Relaxed surfaces of Ta2HfTe2 (I4mm)

Miller indices refer to the conventional cell with roughly a = 3.5 Å, c = 18.3 Å. A slab's termination, or an adsorbate's site, needn't be the most stable one. Unless it was free, the lattice is the bulk crystal's, which may come from another functional.

A (001) slab (2 Hf, 4 Ta and 4 Te atoms), relaxed in r2SCAN+rVV10 with the first 4 atoms held:
10
Lattice="3.5507 0 0 0 3.5507 0 0 0 30.1032" pbc="T T F"
Hf 1.775 1.775 12.049
Te 0 0 13.48
Te 1.775 1.775 16.623
Ta 0 0 18.09
Te 0 0 7.496
Ta 1.775 1.775 8.974
Ta 0 0 10.449
Ta 1.775 1.775 19.572
Hf 0 0 21.162
Te 1.775 1.775 22.602
